Relaxed surfaces of CaSc2O4 (Fd-3m)

Miller indices refer to the conventional cell with roughly a = 9.0 Å. A slab's termination, or an adsorbate's site, needn't be the most stable one. Unless it was free, the lattice is the bulk crystal's, which may come from another functional.

A (100) slab (12 Ca, 48 O and 24 Sc atoms), relaxed in r2SCAN:
84
Lattice="9.0676 0 0 0 9.0676 0 0 0 28.6214" pbc="T T F"
O 2.101 2.369 8.493
O 4.588 8.949 8.492
O 0.183 4.287 8.59
O 6.506 7.031 8.591
Ca 4.481 2.261 8.658
Ca 2.209 9.057 8.658
O 8.926 0.191 8.785
O 6.83 2.06 8.785
Sc 9.012 2.312 8.786
Sc 2.158 4.525 8.786
O 4.279 4.612 8.785
O 2.409 6.707 8.785
Sc 4.531 6.793 8.786
Sc 6.743 9.006 8.786
Ca 7.878 5.659 9.612
O 6.906 0.136 10.78
O 8.849 2.116 10.781
O 2.354 4.688 10.78
O 4.334 6.631 10.781
Sc 6.749 2.297 10.918
O 4.666 2.448 10.95
Sc 4.515 4.53 10.918
Sc 2.173 6.789 10.918
O 2.022 8.871 10.95
Sc 9.007 9.022 10.918
O 6.629 4.41 11.046
O 0.059 6.909 11.046
Ca 1.095 3.374 12.029
Ca 5.592 7.945 12.029
O 6.586 2.403 13.008
O 4.621 4.368 13.008
O 2.067 6.952 13.007
O 0.102 8.917 13.007
Sc 2.227 0.01 13.113
Sc 4.46 2.242 13.113
Sc 6.753 4.535 13.152
Sc 9.002 6.784 13.152
O 4.327 0.143 13.316
O 2.361 2.109 13.316
O 8.87 4.668 13.304
O 6.886 6.652 13.304
Ca 7.878 1.126 14.283
Ca 3.344 5.66 14.283
O 2.361 0.143 15.25
O 4.327 2.11 15.25
O 6.886 4.668 15.262
O 8.87 6.652 15.262
Sc 9.002 4.536 15.414
Sc 6.753 6.785 15.414
Sc 4.46 0.01 15.453
Sc 2.227 2.243 15.453
O 0.102 2.403 15.558
O 2.067 4.368 15.558
O 4.621 6.952 15.558
O 6.586 8.917 15.558
Ca 5.592 3.375 16.537
Ca 1.095 7.946 16.536
O 0.059 4.411 17.52
O 6.629 6.91 17.52
Sc 9.007 2.298 17.648
O 2.022 2.449 17.616
Sc 2.173 4.531 17.648
Sc 4.515 6.79 17.648
O 4.666 8.872 17.616
Sc 6.749 9.023 17.648
O 8.849 0.137 17.785
O 6.906 2.117 17.785
O 4.334 4.689 17.785
O 2.354 6.632 17.785
Ca 7.878 5.661 18.953
O 6.83 0.192 19.781
O 8.926 2.061 19.781
Sc 6.743 2.314 19.78
Sc 4.531 4.527 19.78
O 2.409 4.613 19.781
O 4.279 6.708 19.781
Sc 2.158 6.795 19.78
Sc 9.012 9.008 19.78
Ca 2.209 2.263 19.908
Ca 4.481 9.059 19.907
O 6.506 4.289 19.975
O 0.183 7.033 19.975
O 4.588 2.371 20.074
O 2.101 8.951 20.073
